Relaxed structures from a DFT study of one added water molecule (whole or as two hydroxyls) in amorphous InGaZnO4 of low density (4.75 g/cm³)

They can include metastable forms and reference structures, such as a clean host or a free molecule. Learned potentials proposed many of the starting structures, and made any amorphous part.

A periodic cell (Ga24H2In24O97Zn24), relaxed in r2SCAN:
171
Lattice="13.6523 0 0 0 13.6523 0 0 0 13.6523" pbc="T T T"
In 5.765 2.482 0.019
Zn 7.832 5.106 0.24
In 12.752 12.765 0.277
O 6.141 0.492 0.365
O 11.663 7.606 0.485
O 13.123 10.736 0.52
O 1.76 6.449 0.603
O 9.719 5.085 0.668
In 2.04 1.798 0.786
O 7.532 6.937 1.107
Zn 9.489 13.415 1.145
O 6.691 3.897 1.214
Ga 0.599 5.141 1.215
In 5.375 7.614 1.239
O 8.637 9.361 1.151
O 1.818 3.763 1.423
Ga 7.428 10.727 1.45
O 4.102 2.027 1.481
O 3.57 8.729 1.468
O 11.332 13.539 1.572
Zn 4.925 0.169 1.824
Ga 2.08 7.717 1.892
O 0.506 8.602 1.858
O 3.687 12.431 2.144
O 8.283 12.111 2.195
Ga 0.061 10.402 2.296
O 6.058 9.946 2.404
Ga 9.742 5.059 2.489
In 12.346 7.662 2.484
Zn 8.746 7.773 2.485
O 13.598 12.337 2.538
O 8.981 1.023 2.605
In 4.003 10.419 2.613
O 13.393 5.814 2.702
O 1.652 1.311 2.846
Zn 10.633 1.817 2.909
Ga 6.504 4.372 2.954
O 10.427 6.785 2.988
In 3.309 3.239 3.104
O 1.842 10.649 3.101
In 1.877 12.92 3.069
O 10.672 3.693 3.187
O 6.15 0.393 3.315
O 5.503 7.419 3.304
O 4.72 4.824 3.354
O 8.077 5.271 3.411
O 12.33 9.677 3.382
Zn 12.03 13.09 3.372
Ga 7.87 13.452 3.376
O 2.412 6.75 3.477
Zn 6.679 8.881 3.908
O 12.158 1.344 4.014
Ga 4.143 6.481 4.091
In 0.358 2.334 4.212
O 6.824 3.192 4.383
O 1.842 3.812 4.37
O 8.46 8.167 4.356
In 0.791 5.633 4.529
Ga 5.853 1.658 4.556
O 4.04 1.99 4.713
O 3.862 10.049 4.761
Zn 11.176 3.931 5.011
Ga 2.141 10.656 4.953
In 10.266 7.158 5.107
O 8.095 12.944 5.125
O 13.086 4.076 5.186
O 12.346 7.429 5.221
Zn 12.78 9.443 5.206
O 2.084 12.518 5.15
O 11.37 12.622 5.181
In 7.952 4.646 5.531
O 6.362 9.387 5.748
O 9.946 5.205 5.816
O 4.052 7.151 5.812
Ga 9.68 12.333 5.802
O 0.995 9.689 5.895
O 0.305 1.177 6.034
Ga 4.606 8.943 6.062
In 11.87 0.743 6.29
O 5.846 0.929 6.263
Zn 7.661 7.905 6.287
O 1.006 6.19 6.497
Ga 4.137 1.728 6.57
O 11.313 2.717 6.598
O 6.983 6.121 6.64
Ga 1.444 13.469 6.607
O 9.301 10.811 6.723
Zn 13.273 3.338 6.919
O 9.585 7.999 6.896
In 7.513 0.14 7.142
O 9.657 0.118 7.078
O 8.184 3.356 7.183
O 12.366 9.503 7.185
Zn 7.429 10.304 7.185
In 13.065 7.339 7.261
O 2.77 0.874 7.408
O 4.928 3.177 7.379
In 2.609 7.228 7.476
O 3.874 8.989 7.748
O 0.597 12.292 7.707
Zn 9.999 3.492 7.786
In 0.678 10.188 7.952
O 6.915 11.991 7.963
Ga 6.634 3.027 8.115
In 10.716 10.289 8.11
O 7.013 8.648 8.248
O 0.968 8.176 8.391
O 12.235 0.707 8.527
O 0.474 3.122 8.536
O 11.592 6.436 8.491
Ga 9.957 7.305 8.508
Zn 4.163 4.312 8.742
In 6.756 6.473 8.68
Zn 10.427 0.01 8.817
O 2.887 5.674 8.784
O 7.14 1.419 8.853
Zn 1.848 1.668 8.972
Zn 5.219 8.945 9.188
O 11.08 3.662 9.349
O 6.187 4.42 9.319
Zn 1.35 4.709 9.285
O 8.752 6.24 9.406
O 11.171 11.87 9.362
O 10.214 8.84 9.509
Zn 12.541 2.346 9.593
O 3.025 3.022 9.726
In 13.179 12.686 9.682
O 0.392 10.784 9.926
Ga 11.7 5.273 9.961
In 6.838 11.708 9.956
O 5.427 7.187 10.081
O 1.036 0.387 10.204
O 13.469 5.265 10.444
O 9.673 0.427 10.463
H 0.046 10.026 10.484
O 5.348 10.395 10.472
In 7.883 1.246 10.813
O 8.614 11.022 10.754
Ga 9.589 9.512 11.087
Zn 6.387 4.112 11.219
Ga 8.978 6.258 11.241
H 0.073 7.968 11.215
O 13.153 8.739 11.274
O 6.604 13.284 11.251
O 13.352 2.554 11.425
Ga 3.158 3.126 11.519
O 10.72 5.777 11.475
In 10.296 12.353 11.533
O 12.32 12.968 11.838
Ga 0.734 1.063 11.863
Zn 5.649 6.866 11.895
O 8.884 8.014 11.944
Ga 0.167 4.262 11.964
O 2.011 4.514 12.02
O 7.432 5.631 12.014
O 7.301 2.665 12.11
O 4.749 3.64 12.231
Zn 5.761 10.157 12.243
O 10.743 10.34 12.224
O 2.474 1.688 12.389
O 6.193 8.506 13.04
Ga 7.082 12.967 13.011
O 8.917 13.137 13.022
In 12.303 9.223 13.052
Zn 3.081 5.534 13.233
Zn 11.297 5.823 13.418
O 13.019 4.809 13.516
O 4.768 6.245 13.461
Ga 7.982 8.242 13.514
O 6.555 11.288 13.547
O 0.586 0.51 13.625

A periodic cell (Ga24H2In24O97Zn24), relaxed in HSE06:
171
Lattice="13.6523 0 0 0 13.6523 0 0 0 13.6523" pbc="T T T"
In 5.77 2.483 0.016
Zn 7.834 5.113 0.245
O 6.116 0.498 0.346
In 12.761 12.765 0.269
O 11.681 7.621 0.476
O 13.12 10.745 0.528
O 1.743 6.446 0.613
O 9.719 5.096 0.675
In 2.028 1.797 0.805
O 7.519 6.951 1.089
O 8.612 9.373 1.139
O 6.686 3.893 1.209
Ga 0.589 5.136 1.225
In 5.359 7.61 1.219
Zn 9.5 13.389 1.161
O 4.089 2.035 1.486
O 1.769 3.738 1.458
O 3.566 8.732 1.469
Ga 7.407 10.737 1.451
O 11.348 13.519 1.56
Zn 4.925 0.175 1.834
Ga 2.077 7.717 1.892
O 0.511 8.606 1.865
O 8.273 12.105 2.205
O 3.689 12.424 2.154
Ga 0.061 10.402 2.298
O 6.045 9.968 2.414
Ga 9.749 5.066 2.494
In 12.349 7.67 2.471
Zn 8.757 7.788 2.463
O 9.011 0.995 2.63
In 3.995 10.416 2.616
O 13.611 12.325 2.559
O 13.402 5.834 2.713
O 1.651 1.285 2.85
Zn 10.649 1.833 2.893
Ga 6.513 4.357 2.953
O 10.431 6.797 2.978
In 3.323 3.233 3.109
O 1.848 10.644 3.105
In 1.883 12.905 3.072
O 10.689 3.703 3.173
O 6.17 0.407 3.311
O 5.49 7.418 3.271
O 4.73 4.811 3.358
O 8.081 5.252 3.406
O 12.332 9.666 3.372
Zn 12.041 13.097 3.37
Ga 7.88 13.443 3.39
O 2.424 6.726 3.456
Zn 6.662 8.88 3.901
O 12.175 1.347 4.002
Ga 4.15 6.476 4.076
In 0.373 2.313 4.207
O 8.444 8.156 4.335
O 6.831 3.192 4.39
O 1.856 3.785 4.368
In 0.821 5.601 4.514
Ga 5.868 1.655 4.563
O 4.06 1.993 4.716
O 3.855 10.047 4.762
Zn 11.204 3.938 4.999
Ga 2.142 10.66 4.953
In 10.241 7.163 5.095
O 2.09 12.519 5.149
O 8.095 12.934 5.137
O 13.115 4.054 5.179
Zn 12.768 9.448 5.208
O 11.354 12.65 5.197
O 12.293 7.463 5.252
In 7.957 4.642 5.531
O 6.353 9.374 5.747
O 9.944 5.202 5.768
O 4.045 7.152 5.791
Ga 9.674 12.342 5.83
O 0.976 9.726 5.895
O 0.307 1.167 6.03
Ga 4.596 8.938 6.059
In 11.881 0.739 6.292
O 5.853 0.915 6.261
Zn 7.635 7.885 6.277
O 0.992 6.234 6.448
Ga 4.147 1.713 6.567
O 11.323 2.703 6.584
O 6.975 6.098 6.641
Ga 1.451 13.461 6.608
O 9.312 10.817 6.751
Zn 13.287 3.3 6.911
O 9.549 7.97 6.884
O 9.625 0.111 7.109
In 7.493 0.114 7.16
O 8.187 3.373 7.188
In 13.054 7.353 7.248
O 12.361 9.523 7.204
Zn 7.428 10.296 7.186
O 2.775 0.87 7.402
O 4.934 3.153 7.386
In 2.596 7.22 7.455
O 3.86 8.968 7.737
O 0.607 12.293 7.713
Zn 10.01 3.47 7.777
In 0.67 10.19 7.95
O 6.904 11.977 7.986
Ga 6.64 3.03 8.113
In 10.73 10.312 8.13
O 6.99 8.639 8.24
O 0.962 8.179 8.358
O 12.238 0.706 8.524
O 0.482 3.111 8.537
O 11.592 6.458 8.496
Ga 9.953 7.321 8.5
Zn 4.162 4.299 8.739
O 2.872 5.653 8.731
In 6.759 6.473 8.673
Zn 10.437 0.01 8.833
O 7.145 1.422 8.846
Zn 1.867 1.662 8.981
Zn 5.199 8.935 9.19
O 11.087 3.672 9.341
O 6.191 4.418 9.313
Zn 1.35 4.699 9.3
O 8.745 6.268 9.407
O 11.194 11.877 9.374
O 10.21 8.854 9.499
Zn 12.549 2.352 9.598
O 3.029 3.023 9.747
In 13.192 12.687 9.688
O 0.427 10.801 9.917
Ga 11.694 5.283 9.955
In 6.832 11.686 9.971
O 5.42 7.168 10.062
O 1.032 0.39 10.219
O 13.458 5.253 10.45
O 9.66 0.417 10.476
H 0.124 10.053 10.504
O 5.34 10.39 10.482
O 8.62 11.026 10.742
In 7.872 1.232 10.798
Ga 9.584 9.516 11.081
Zn 6.401 4.099 11.214
Ga 8.971 6.273 11.235
O 6.613 13.269 11.247
H 0.127 7.986 11.273
O 13.275 8.796 11.344
O 13.354 2.552 11.441
Ga 3.163 3.128 11.537
O 10.711 5.792 11.464
In 10.29 12.354 11.546
O 12.306 12.953 11.848
Ga 0.745 1.07 11.874
Zn 5.665 6.885 11.881
O 8.863 8.027 11.938
Ga 0.16 4.26 11.97
O 2.006 4.519 12.008
O 7.435 5.631 12.008
O 7.302 2.641 12.096
O 4.762 3.621 12.229
O 10.745 10.332 12.213
Zn 5.692 10.18 12.274
O 2.467 1.707 12.414
O 6.176 8.523 13.039
Ga 7.077 12.974 13.012
O 8.91 13.11 13.038
In 12.307 9.243 13.056
Zn 3.046 5.6 13.184
Zn 11.294 5.832 13.413
O 4.741 6.276 13.429
O 13.018 4.812 13.518
Ga 7.96 8.258 13.505
O 0.597 0.499 13.626
O 6.533 11.304 13.555

A periodic cell (Ga24H2In24O97Zn24), relaxed in r2SCAN:
171
Lattice="13.6523 0 0 0 13.6523 0 0 0 13.6523" pbc="T T T"
In 5.771 2.518 0.018
Zn 7.832 5.132 0.235
O 6.156 0.524 0.33
In 12.829 12.802 0.332
O 11.7 7.629 0.481
O 13.099 10.74 0.497
O 1.744 6.487 0.615
O 9.726 5.1 0.657
In 2.083 1.842 0.812
O 7.54 6.946 1.131
O 8.656 9.379 1.147
O 6.699 3.925 1.218
Ga 0.606 5.16 1.222
In 5.396 7.683 1.237
Zn 9.475 13.4 1.174
Ga 7.422 10.737 1.421
O 4.133 2.05 1.511
O 1.832 3.794 1.469
O 3.563 8.746 1.497
O 11.334 13.545 1.554
Zn 4.979 0.172 1.809
Ga 2.086 7.728 1.924
O 0.509 8.605 1.969
O 8.316 12.081 2.213
O 3.709 12.466 2.151
Ga 0.054 10.412 2.289
O 6.061 9.941 2.389
Ga 9.742 5.065 2.479
In 12.343 7.664 2.54
Zn 8.743 7.801 2.49
O 13.607 12.365 2.496
In 4.012 10.451 2.603
O 9.004 0.985 2.663
O 13.394 5.809 2.714
O 1.66 1.33 2.866
Zn 10.643 1.82 2.912
Ga 6.512 4.393 2.956
O 10.416 6.786 2.981
In 3.331 3.265 3.139
O 1.841 10.696 3.079
In 1.896 12.942 3.068
O 10.688 3.697 3.161
O 6.186 0.338 3.334
O 5.515 7.435 3.305
O 12.249 9.75 3.307
O 4.739 4.84 3.395
O 8.093 5.271 3.43
Zn 12.026 13.086 3.37
Ga 7.907 13.391 3.427
O 2.429 6.727 3.484
Zn 6.671 8.914 3.917
O 12.171 1.338 4.02
Ga 4.164 6.511 4.111
In 0.376 2.326 4.252
O 6.841 3.181 4.358
O 1.867 3.8 4.432
O 8.442 8.167 4.351
Ga 5.887 1.64 4.536
In 0.818 5.627 4.531
O 4.076 1.984 4.711
O 3.84 10.06 4.759
Ga 2.118 10.66 4.935
Zn 11.199 3.917 4.982
In 10.217 7.13 5.115
O 12.29 7.465 5.125
Zn 12.607 9.536 5.143
O 13.103 4.084 5.207
O 2.079 12.53 5.151
O 11.402 12.591 5.188
O 8.148 12.869 5.167
In 7.93 4.639 5.537
O 9.956 5.147 5.843
O 4.043 7.197 5.822
O 6.375 9.422 5.761
O 0.863 9.776 5.817
Ga 9.732 12.263 5.873
O 0.293 1.145 6.072
Ga 4.616 8.986 6.079
In 11.84 0.732 6.284
O 5.897 0.956 6.265
Zn 7.573 7.868 6.258
O 0.975 6.3 6.474
Ga 4.189 1.76 6.566
O 11.333 2.704 6.59
O 6.923 6.086 6.648
Ga 1.51 13.494 6.617
O 9.455 10.773 6.849
Zn 13.254 3.33 6.941
O 9.462 7.899 6.879
In 7.557 0.141 7.133
O 9.716 0.142 7.076
O 12.22 9.503 7.073
O 8.19 3.361 7.18
In 13.012 7.423 7.18
Zn 7.587 10.249 7.237
O 2.81 0.927 7.407
O 4.954 3.192 7.412
In 2.572 7.31 7.487
Zn 10.021 3.63 7.694
O 3.845 9.032 7.747
O 0.805 12.325 7.838
In 0.51 10.256 7.856
O 6.974 11.976 7.919
Ga 6.662 3.036 8.142
O 6.968 8.652 8.254
O 0.895 8.296 8.391
In 10.904 10.484 8.377
O 11.593 6.597 8.529
Ga 9.925 7.435 8.535
O 12.187 0.635 8.591
O 0.462 3.096 8.552
Zn 4.186 4.383 8.733
O 2.861 5.706 8.729
In 6.766 6.507 8.699
Zn 10.275 0.161 8.908
O 7.204 1.423 8.863
Zn 1.895 1.712 8.975
O 11.136 3.753 9.242
Zn 5.184 8.997 9.22
O 6.203 4.444 9.329
Zn 1.363 4.698 9.273
O 8.764 6.311 9.437
O 12.849 10.796 9.462
Zn 12.488 2.368 9.605
O 10.139 8.949 9.567
O 10.185 11.976 9.608
O 3.006 3.115 9.735
In 13.264 12.81 9.689
Ga 11.722 5.343 9.919
In 6.696 11.738 9.887
O 5.399 7.207 10.08
O 1.14 0.418 10.249
O 13.491 5.311 10.423
O 5.149 10.489 10.445
H 13.005 9.79 10.54
O 9.899 0.858 10.631
In 7.953 1.328 10.842
H 13.547 8.292 10.9
Ga 9.393 9.621 11.104
O 7.867 10.553 11.138
Zn 6.397 4.176 11.235
O 6.714 13.326 11.201
Ga 9.026 6.295 11.263
O 13.143 9.077 11.289
O 13.358 2.59 11.416
Ga 3.164 3.199 11.532
O 10.766 5.77 11.467
In 10.39 12.616 11.613
O 12.46 13.019 11.826
Ga 0.756 1.124 11.889
Zn 5.65 6.92 11.897
Ga 0.166 4.31 11.951
O 2.007 4.572 12.042
O 7.458 5.688 12.017
O 7.3 2.729 12.13
O 9.08 8.002 12.055
Zn 6.058 10.149 12.082
O 4.755 3.696 12.241
O 10.608 10.507 12.172
O 2.489 1.76 12.407
O 6.254 8.515 13.03
Ga 7.069 12.961 12.978
O 8.917 13.175 13.025
In 12.023 9.342 13.116
Zn 3.082 5.614 13.234
Zn 11.304 5.83 13.416
O 13.028 4.829 13.517
O 4.771 6.302 13.468
Ga 8.023 8.226 13.521
O 6.49 11.341 13.592
O 0.624 0.563 13.651

A periodic cell (Ga24H2In24O97Zn24), relaxed in HSE06:
171
Lattice="13.6523 0 0 0 13.6523 0 0 0 13.6523" pbc="T T T"
In 5.777 2.515 0.017
Zn 7.839 5.132 0.242
O 6.13 0.526 0.317
In 12.841 12.8 0.326
O 11.711 7.652 0.458
O 13.093 10.746 0.496
O 1.728 6.484 0.624
O 9.731 5.11 0.669
In 2.073 1.841 0.831
O 7.528 6.95 1.122
O 6.698 3.915 1.217
Ga 0.597 5.155 1.233
In 5.379 7.679 1.218
O 8.632 9.381 1.153
Zn 9.487 13.381 1.185
Ga 7.409 10.745 1.427
O 4.119 2.058 1.517
O 1.791 3.772 1.495
O 3.559 8.749 1.5
O 11.351 13.53 1.537
Zn 4.975 0.177 1.822
Ga 2.083 7.728 1.923
O 0.512 8.608 1.962
O 8.307 12.081 2.22
O 3.707 12.458 2.163
Ga 0.053 10.41 2.284
O 6.049 9.971 2.403
Ga 9.754 5.074 2.487
In 12.342 7.675 2.511
Zn 8.743 7.801 2.483
O 13.616 12.354 2.5
In 4.004 10.448 2.606
O 9.034 0.963 2.683
O 13.4 5.832 2.723
O 1.652 1.304 2.868
Zn 10.655 1.84 2.901
Ga 6.522 4.383 2.956
O 10.425 6.8 2.976
In 3.344 3.268 3.14
O 1.841 10.691 3.083
In 1.896 12.927 3.067
O 10.705 3.71 3.159
O 6.206 0.361 3.329
O 5.501 7.442 3.274
O 12.258 9.732 3.301
O 4.75 4.835 3.392
O 8.1 5.258 3.425
Zn 12.035 13.094 3.362
Ga 7.916 13.388 3.437
O 2.436 6.71 3.466
Zn 6.656 8.918 3.915
O 12.184 1.341 4.011
Ga 4.169 6.51 4.094
In 0.389 2.308 4.246
O 8.427 8.154 4.344
O 6.847 3.189 4.37
O 1.874 3.782 4.418
Ga 5.899 1.647 4.542
In 0.838 5.605 4.521
O 4.094 1.995 4.713
O 3.832 10.062 4.76
Ga 2.117 10.668 4.934
Zn 11.227 3.934 4.981
In 10.201 7.142 5.11
Zn 12.615 9.525 5.147
O 2.078 12.533 5.146
O 13.132 4.062 5.203
O 12.251 7.488 5.166
O 11.386 12.615 5.196
O 8.149 12.865 5.176
In 7.939 4.644 5.539
O 9.955 5.157 5.804
O 4.038 7.198 5.8
O 6.363 9.413 5.762
O 0.855 9.807 5.822
Ga 9.728 12.272 5.896
O 0.29 1.135 6.07
Ga 4.605 8.983 6.074
In 11.841 0.732 6.276
O 5.902 0.945 6.26
Zn 7.558 7.86 6.26
O 0.964 6.337 6.432
Ga 4.196 1.747 6.563
O 11.343 2.695 6.585
Ga 1.512 13.485 6.619
O 6.925 6.072 6.653
Zn 13.273 3.288 6.935
O 9.448 7.888 6.878
O 9.459 10.79 6.881
In 7.544 0.125 7.141
O 9.694 0.148 7.092
O 12.227 9.52 7.094
O 8.193 3.38 7.185
In 13.006 7.433 7.181
Zn 7.581 10.253 7.248
O 2.812 0.921 7.399
O 4.957 3.17 7.417
In 2.563 7.298 7.466
Zn 10.028 3.597 7.698
O 3.829 9.01 7.734
O 0.822 12.319 7.845
In 0.514 10.257 7.86
O 6.963 11.978 7.944
Ga 6.666 3.041 8.139
O 6.95 8.644 8.245
O 0.898 8.296 8.366
In 10.919 10.479 8.395
O 11.591 6.607 8.534
Ga 9.922 7.444 8.533
O 12.2 0.627 8.596
O 0.476 3.083 8.556
Zn 4.183 4.367 8.729
O 2.848 5.685 8.682
In 6.768 6.508 8.693
Zn 10.295 0.147 8.915
O 7.206 1.427 8.853
Zn 1.915 1.7 8.986
O 11.144 3.754 9.245
Zn 5.161 8.982 9.218
O 6.205 4.442 9.324
Zn 1.365 4.687 9.291
O 8.756 6.331 9.438
O 12.886 10.799 9.476
Zn 12.504 2.372 9.613
O 10.131 8.954 9.568
O 10.248 11.972 9.623
In 13.271 12.807 9.698
O 3.016 3.109 9.755
Ga 11.716 5.348 9.919
In 6.643 11.74 9.896
O 5.399 7.19 10.066
O 1.143 0.407 10.264
O 13.48 5.295 10.43
O 5.123 10.48 10.449
H 13.054 9.834 10.547
O 9.867 0.834 10.633
In 7.936 1.317 10.826
H 13.577 8.332 10.922
Ga 9.374 9.627 11.101
O 7.845 10.551 11.104
Zn 6.406 4.162 11.231
O 6.708 13.321 11.201
Ga 9.016 6.306 11.259
O 13.197 9.128 11.307
O 13.369 2.582 11.433
Ga 3.171 3.201 11.549
O 10.752 5.779 11.458
In 10.387 12.617 11.622
O 12.446 13.005 11.837
Ga 0.774 1.123 11.899
Zn 5.668 6.934 11.888
Ga 0.163 4.304 11.959
O 2.004 4.576 12.025
O 7.459 5.681 12.015
O 9.049 8.01 12.05
O 7.298 2.706 12.119
Zn 6.045 10.162 12.09
O 4.767 3.678 12.244
O 10.589 10.498 12.175
O 2.486 1.776 12.432
O 6.247 8.524 13.034
Ga 7.068 12.971 12.981
O 8.915 13.159 13.034
In 12.032 9.364 13.099
Zn 3.047 5.673 13.19
Zn 11.303 5.84 13.407
O 4.742 6.332 13.441
O 13.028 4.832 13.52
Ga 8.01 8.233 13.525
O 6.497 11.35 13.59
O 0.643 0.545 13.651
